Relaxed point defects in La3InTe6 (P21212)

Each is one defect in a periodic cell, named by the atoms that it adds and removes. Nearby atoms may have rearranged, and its site needn't be the most stable one. Unless it was free, the lattice is the bulk crystal's, which may come from another functional.

One In vacancy (In11La36Te72, net moment 1 μB), relaxed in r2SCAN:
119
Lattice="0 0 13.5859 15.6211 0 27.1717 0 19.2089 27.1717" pbc="T T T"
La 0.52 4.272 7.909
Te 1.599 2.094 10.203
La 0.478 4.266 12.437
Te 0.295 7.62 12.443
Te 4.801 0.338 12.525
Te 2.725 5.26 14.674
La 4.826 2.676 14.789
Te 1.149 2.023 14.919
Te 0.306 7.635 16.947
In 7.826 0.07 17.027
Te 4.858 0.335 17.046
La 0.492 4.302 16.979
Te 1.592 2.133 19.237
Te 2.729 5.4 19.213
In 0.011 9.629 19.214
Te 2.962 9.906 19.213
Te 8.133 1.996 19.29
La 4.794 2.719 19.294
Te 4.842 0.314 21.545
Te 5.972 4.699 21.538
La 3.815 7.503 21.462
Te 0.294 7.624 21.464
Te 2.721 5.392 23.741
Te 6.154 7.83 23.713
Te 8.087 1.972 23.812
La 11.601 2.098 23.771
La 4.793 2.714 23.816
La 8.326 5.329 23.811
Te 2.941 9.901 23.759
Te 1.846 14.287 23.762
La 3.807 7.469 25.995
La 3.013 12.326 26.02
In 7.789 0.003 26.093
Te 10.542 4.212 26.054
Te 5.967 4.674 26.087
Te 6.161 7.819 28.226
Te 8.111 1.993 28.339
La 11.723 2.094 28.278
La 8.352 5.323 28.325
Te 2.953 9.899 28.273
Te 1.838 14.293 28.291
In 7.815 9.606 29.663
Te 14.476 1.12 29.848
La 3.81 7.471 30.506
La 3.018 12.314 30.548
Te 10.583 4.187 30.584
Te 5.974 4.686 30.592
Te 9.42 7.504 30.573
Te 6.222 11.701 30.581
Te 5.09 14.98 30.619
Te 1.671 17.531 30.66
Te 6.159 7.833 32.746
Te 9.47 11.391 32.749
Te 13.755 4.835 32.778
La 8.341 5.339 32.85
Te 1.848 14.252 32.846
La 3.899 17.073 32.847
La 11.601 2.154 32.917
La 7.283 13.897 32.866
In 0.072 19.179 33.65
In 7.816 9.612 34.181
La 12.614 6.892 35.044
Te 13.977 1.742 35.12
Te 10.523 4.224 35.121
Te 9.414 7.517 35.109
Te 6.222 11.702 35.113
La 3.026 12.31 35.085
Te 5.09 15.005 35.149
Te 1.633 17.433 35.211
Te 13.766 4.938 37.316
Te 12.659 9.286 37.325
Te 9.464 11.391 37.292
La 7.273 13.895 37.405
La 3.984 17.095 37.437
In 0.013 19.184 38.271
In 7.806 9.616 38.726
Te 13.923 1.801 39.544
La 12.601 6.892 39.588
Te 9.409 7.516 39.638
Te 6.21 11.711 39.648
La 11.81 11.728 39.577
Te 9.654 14.534 39.664
Te 5.078 15.02 39.704
Te 1.631 17.431 39.72
Te 9.471 11.401 41.823
Te 13.762 4.898 41.881
Te 12.665 9.3 41.856
In 15.618 9.627 41.866
La 7.279 13.904 41.933
La 3.896 17.132 42.035
Te 7.515 17.281 41.965
La 12.606 6.897 44.113
Te 15.321 11.591 44.128
La 11.826 11.739 44.109
Te 9.66 14.542 44.184
Te 12.675 9.289 46.374
Te 12.91 13.826 46.387
La 10.84 16.509 46.449
Te 7.551 17.267 46.424
La 11.81 11.715 48.629
Te 15.318 11.565 48.668
Te 9.65 14.538 48.709
La 15.094 14.924 48.672
Te 10.74 18.908 48.711
In 7.782 19.191 48.719
In 15.611 9.588 50.923
Te 12.886 13.813 50.913
Te 14.003 17.116 50.934
La 10.816 16.501 50.986
Te 7.488 17.249 51.004
Te 15.314 11.578 53.185
La 15.085 14.953 53.193
Te 10.747 18.911 53.235
Te 12.938 13.883 55.455
La 10.811 16.531 55.514
Te 13.958 17.068 55.534
La 15.182 15.018 57.747
Te 10.949 19 57.791
Te 14.025 17.114 60.015
